Relaxed structures from a DFT study of tBuNH2 adsorbed on bare Si(100), with buckled dimers (p(2×2))

They can include metastable forms and reference structures, such as a clean host or a free molecule. Learned potentials proposed many of the starting structures, and made any amorphous part.

A slab (C4H27NSi56), relaxed in r2SCAN+rVV10 with the first 32 atoms held:
88
Lattice="10.8715 0 0 0 10.8715 0 0 0 30" pbc="T T F"
H 0.814 0.797 5.007
H 6.227 0.815 5
H 1.92 1.904 5.007
H 7.338 1.927 5
H 3.515 3.532 5.007
H 8.969 3.509 5
H 4.622 4.638 5.007
H 10.08 4.62 5
H 6.25 6.233 5.007
H 0.791 6.251 5
H 7.356 7.339 5.007
H 1.903 7.362 5
H 3.533 8.945 5
H 8.951 8.968 5.007
H 4.644 10.056 5
H 10.057 10.074 5.007
Si 0 0 5.929
Si 5.436 0 5.929
Si 2.718 2.718 5.929
Si 8.154 2.718 5.929
Si 0 5.436 5.929
Si 5.436 5.436 5.929
Si 2.718 8.154 5.929
Si 8.154 8.154 5.929
Si 4.077 1.359 7.287
Si 9.513 1.359 7.287
Si 1.359 4.077 7.287
Si 6.795 4.077 7.287
Si 4.077 6.795 7.287
Si 9.513 6.795 7.287
Si 1.359 9.513 7.287
Si 6.795 9.513 7.287
Si 8.14 0.01 8.642
Si 5.481 2.666 8.638
Si 10.831 2.763 8.647
Si 2.709 5.442 8.644
Si 8.172 5.426 8.643
Si 0.044 8.104 8.64
Si 5.392 8.202 8.645
Si 2.727 10.867 8.649
Si 1.35 1.394 9.919
Si 4.095 4.041 9.897
Si 6.781 6.815 9.896
Si 9.528 9.486 9.894
Si 6.813 1.335 10.098
Si 9.495 4.098 10.103
Si 1.376 6.769 10.095
Si 4.059 9.543 10.102
Si 5.449 5.422 11.19
Si 8.149 8.159 11.236
Si -0.001 10.863 11.206
Si 2.714 2.736 11.26
Si 5.428 0.019 11.522
Si 8.143 2.722 11.498
Si 0.004 5.433 11.519
Si 2.724 8.146 11.489
Si 9.64 1.335 12.729
Si 4.217 6.721 12.674
Si 1.222 9.52 12.73
Si 4.104 1.553 12.797
Si 1.385 3.946 12.781
Si 6.633 4.077 12.751
Si 9.519 6.95 12.764
Si 6.769 9.36 12.777
Si 2.047 0.707 13.458
Si 7.455 6.128 13.466
Si 8.834 10.161 13.501
Si 3.292 4.87 13.824
Si 0.441 2.232 14.148
Si 5.841 7.665 14.162
Si 10.445 8.612 14.203
Si 5.008 3.204 14.275
H 2.404 6.687 15.165
N 2.902 5.845 15.47
H 0.445 4.677 15.602
H 3.829 6.192 15.747
H 0.342 6.357 16.182
H 2.418 3.231 16.263
C 0.692 5.35 16.425
C 2.183 5.338 16.718
C 2.682 3.943 17.048
H 3.765 3.921 17.182
H 0.149 5.003 17.306
H 2.204 7.335 17.576
C 2.521 6.322 17.834
H 2.208 3.608 17.973
H 3.594 6.331 18.041
H 2.003 6.03 18.748

A slab (C4H27NSi56), relaxed in r2SCAN+rVV10 with the first 32 atoms held:
88
Lattice="10.8715 0 0 0 10.8715 0 0 0 30" pbc="T T F"
H 0.814 0.797 5.007
H 6.227 0.815 5
H 1.92 1.904 5.007
H 7.338 1.927 5
H 3.515 3.532 5.007
H 8.969 3.509 5
H 4.622 4.638 5.007
H 10.08 4.62 5
H 6.25 6.233 5.007
H 0.791 6.251 5
H 7.356 7.339 5.007
H 1.903 7.362 5
H 3.533 8.945 5
H 8.951 8.968 5.007
H 4.644 10.056 5
H 10.057 10.074 5.007
Si 0 0 5.929
Si 5.436 0 5.929
Si 2.718 2.718 5.929
Si 8.154 2.718 5.929
Si 0 5.436 5.929
Si 5.436 5.436 5.929
Si 2.718 8.154 5.929
Si 8.154 8.154 5.929
Si 4.077 1.359 7.287
Si 9.513 1.359 7.287
Si 1.359 4.077 7.287
Si 6.795 4.077 7.287
Si 4.077 6.795 7.287
Si 9.513 6.795 7.287
Si 1.359 9.513 7.287
Si 6.795 9.513 7.287
Si 8.147 0.011 8.645
Si 5.483 2.675 8.641
Si 10.825 2.765 8.646
Si 2.707 5.443 8.645
Si 8.162 5.428 8.646
Si 0.043 8.107 8.641
Si 5.39 8.2 8.642
Si 2.729 10.861 8.64
Si 1.34 1.378 9.899
Si 4.107 4.062 9.902
Si 6.771 6.819 9.905
Si 9.528 9.483 9.903
Si 6.824 1.347 10.096
Si 9.489 4.101 10.105
Si 1.371 6.766 10.097
Si 4.054 9.536 10.095
Si 2.729 2.712 11.219
Si 5.444 5.43 11.232
Si 8.16 8.144 11.233
Si 0.007 10.86 11.219
Si 5.45 0.001 11.489
Si 8.149 2.732 11.521
Si 10.858 5.441 11.521
Si 2.717 8.14 11.489
Si 9.668 1.35 12.743
Si 4.106 1.508 12.746
Si 1.368 3.922 12.743
Si 4.231 6.807 12.748
Si 6.783 9.359 12.748
Si 1.21 9.484 12.746
Si 6.653 4.126 12.767
Si 9.464 6.936 12.769
Si 2.066 0.653 13.45
Si 3.419 4.754 13.467
Si 8.837 10.171 13.467
Si 7.547 6.041 13.822
Si 0.509 2.21 14.157
Si 4.983 3.185 14.191
Si 5.856 7.734 14.213
Si 10.406 8.606 14.192
H 8.534 3.236 14.906
H 10.351 5.063 14.921
N 7.84 5.737 15.734
C 8.431 3.364 15.985
C 10.214 5.156 16
H 6.897 5.532 16.074
H 8.036 6.678 16.084
H 7.402 3.125 16.261
H 10.444 6.185 16.286
C 8.804 4.772 16.409
H 9.102 2.649 16.463
H 0.057 4.487 16.479
C 8.615 4.947 17.913
H 7.592 4.708 18.214
H 8.845 5.969 18.226
H 9.287 4.274 18.446

A slab (C4H27NSi56), relaxed in r2SCAN+rVV10 with the first 32 atoms held:
88
Lattice="10.8715 0 0 0 10.8715 0 0 0 30" pbc="T T F"
H 0.814 0.797 5.007
H 6.227 0.815 5
H 1.92 1.904 5.007
H 7.338 1.927 5
H 3.515 3.532 5.007
H 8.969 3.509 5
H 4.622 4.638 5.007
H 10.08 4.62 5
H 6.25 6.233 5.007
H 0.791 6.251 5
H 7.356 7.339 5.007
H 1.903 7.362 5
H 3.533 8.945 5
H 8.951 8.968 5.007
H 4.644 10.056 5
H 10.057 10.074 5.007
Si 0 0 5.929
Si 5.436 0 5.929
Si 2.718 2.718 5.929
Si 8.154 2.718 5.929
Si 0 5.436 5.929
Si 5.436 5.436 5.929
Si 2.718 8.154 5.929
Si 8.154 8.154 5.929
Si 4.077 1.359 7.287
Si 9.513 1.359 7.287
Si 1.359 4.077 7.287
Si 6.795 4.077 7.287
Si 4.077 6.795 7.287
Si 9.513 6.795 7.287
Si 1.359 9.513 7.287
Si 6.795 9.513 7.287
Si 8.14 0.011 8.642
Si 5.48 2.667 8.638
Si 10.831 2.763 8.648
Si 2.708 5.443 8.644
Si 8.172 5.426 8.643
Si 0.043 8.105 8.64
Si 5.392 8.202 8.645
Si 2.727 10.868 8.649
Si 1.349 1.394 9.919
Si 4.095 4.041 9.896
Si 6.782 6.816 9.896
Si 9.528 9.487 9.895
Si 6.813 1.337 10.098
Si 9.494 4.097 10.104
Si 1.375 6.771 10.095
Si 4.06 9.545 10.102
Si 5.451 5.421 11.188
Si 8.148 8.161 11.237
Si 10.87 10.864 11.208
Si 2.714 2.736 11.261
Si 5.427 0.023 11.523
Si 8.14 2.723 11.501
Si 0.003 5.433 11.517
Si 2.724 8.148 11.486
Si 9.639 1.337 12.73
Si 4.218 6.724 12.667
Si 1.224 9.521 12.73
Si 4.105 1.558 12.801
Si 1.383 3.947 12.777
Si 6.63 4.079 12.755
Si 9.519 6.951 12.764
Si 6.769 9.362 12.777
Si 2.049 0.708 13.46
Si 7.454 6.13 13.468
Si 8.833 10.162 13.505
Si 3.286 4.879 13.82
Si 0.443 2.233 14.148
Si 5.838 7.667 14.161
Si 10.447 8.613 14.202
Si 5.002 3.212 14.282
H 2.341 6.699 15.106
N 2.869 5.886 15.44
H 0.463 4.608 15.642
H 3.784 6.276 15.699
H 0.288 6.311 16.131
H 2.503 3.295 16.352
C 0.683 5.335 16.426
C 2.174 5.406 16.712
C 2.737 4.053 17.103
H 3.821 4.087 17.229
H 0.159 5.014 17.327
H 2.097 7.44 17.47
C 2.466 6.459 17.777
H 2.287 3.74 18.046
H 3.538 6.532 17.978
H 1.966 6.188 18.707
